Relaxed structures from a DFT study of the reaction Ru(chd)(CO)3* → Ru(cyclo[CH2CHCHCHCHCH])(CO)3* + H* on Ru(0001) precovered with 1.3 chd per nm²

They can include metastable forms and reference structures, such as a clean host or a free molecule. Learned potentials proposed many of the starting structures, and made any amorphous part.

A slab (C12H16Ru100), relaxed in rev-vdW-DF2 with the first 50 atoms held:
128
Lattice="13.5531 0 0 -6.7765 11.7373 0 0 0 25" pbc="T T F"
Ru 0 1.565 6
Ru 2.711 1.565 6
Ru 5.421 1.565 6
Ru 8.132 1.565 6
Ru 10.842 1.565 6
Ru -1.355 3.912 6
Ru 1.355 3.912 6
Ru 4.066 3.912 6
Ru 6.777 3.912 6
Ru 9.487 3.912 6
Ru -2.711 6.26 6
Ru 0 6.26 6
Ru 2.711 6.26 6
Ru 5.421 6.26 6
Ru 8.132 6.26 6
Ru -4.066 8.607 6
Ru -1.355 8.607 6
Ru 1.355 8.607 6
Ru 4.066 8.607 6
Ru 6.776 8.607 6
Ru -5.421 10.955 6
Ru -2.711 10.955 6
Ru 0 10.955 6
Ru 2.711 10.955 6
Ru 5.421 10.955 6
Ru 1.355 0.782 8.138
Ru 4.066 0.782 8.138
Ru 6.777 0.782 8.138
Ru 9.487 0.782 8.138
Ru 12.198 0.782 8.138
Ru 0 3.13 8.138
Ru 2.711 3.13 8.138
Ru 5.421 3.13 8.138
Ru 8.132 3.13 8.138
Ru 10.843 3.13 8.138
Ru -1.355 5.477 8.138
Ru 1.355 5.477 8.138
Ru 4.066 5.477 8.138
Ru 6.777 5.477 8.138
Ru 9.487 5.477 8.138
Ru -2.711 7.825 8.138
Ru 0 7.825 8.138
Ru 2.711 7.825 8.138
Ru 5.421 7.825 8.138
Ru 8.132 7.825 8.138
Ru -4.066 10.172 8.138
Ru -1.355 10.172 8.138
Ru 1.355 10.172 8.138
Ru 4.066 10.172 8.138
Ru 6.777 10.172 8.138
Ru 0.001 1.563 10.275
Ru 2.708 1.564 10.279
Ru 5.421 1.556 10.277
Ru 8.13 1.567 10.283
Ru 10.843 1.567 10.273
Ru -1.355 3.899 10.287
Ru 1.351 3.915 10.276
Ru 4.064 3.916 10.265
Ru 6.775 3.921 10.276
Ru 9.485 3.91 10.271
Ru -2.713 6.261 10.272
Ru -0.002 6.264 10.276
Ru 2.704 6.254 10.256
Ru 5.417 6.258 10.264
Ru 8.134 6.263 10.254
Ru -4.065 8.604 10.273
Ru -1.364 8.604 10.263
Ru 1.357 8.61 10.272
Ru 4.076 8.609 10.277
Ru 6.777 8.607 10.27
Ru -5.425 10.957 10.29
Ru -2.707 10.956 10.275
Ru 0.009 10.953 10.267
Ru 2.714 10.957 10.29
Ru 5.42 10.956 10.269
Ru 1.353 0.785 12.343
Ru 4.051 0.812 12.329
Ru 6.8 0.808 12.334
Ru 9.482 0.789 12.346
Ru 12.198 0.779 12.341
Ru 0.012 3.121 12.346
Ru 2.691 3.121 12.337
Ru 5.412 3.081 12.324
Ru 8.143 3.122 12.338
Ru 10.835 3.128 12.344
Ru -1.366 5.428 12.33
Ru 1.353 5.45 12.33
Ru 9.478 5.455 12.33
Ru 2.712 7.825 12.336
Ru 8.156 7.836 12.328
Ru -4.086 10.182 12.345
Ru 1.394 10.198 12.337
Ru 4.06 10.205 12.33
Ru 6.785 10.202 12.333
Ru 4.067 5.416 12.375
Ru 6.755 5.467 12.382
Ru -2.701 7.755 12.385
Ru -0.026 7.815 12.364
Ru 5.418 7.858 12.393
Ru -1.357 10.208 12.382
H 2.979 7.714 14.33
C -0.597 7.962 14.45
H -3.717 10.064 14.385
C 4.68 5.164 14.459
C 6.1 5.618 14.456
C 6.281 7.053 14.494
C -2.017 7.504 14.46
C -0.419 9.397 14.472
C 5.178 7.966 14.572
C -1.524 10.307 14.563
H 4.608 4.094 14.719
H -2.083 6.433 14.721
H 7.286 7.441 14.718
H 0.59 9.791 14.679
H 5.443 8.985 14.875
H -1.254 11.328 14.856
H 6.853 5.015 14.983
H 0.158 7.364 14.98
C 3.827 7.484 15.063
C -2.862 9.825 15.094
H 2.757 5.618 15.381
C 3.793 5.993 15.39
H -3.925 7.958 15.421
C -2.889 8.331 15.411
H 3.519 8.088 15.936
H -3.136 10.419 15.985
H 4.175 5.864 16.424
H -2.487 8.189 16.436
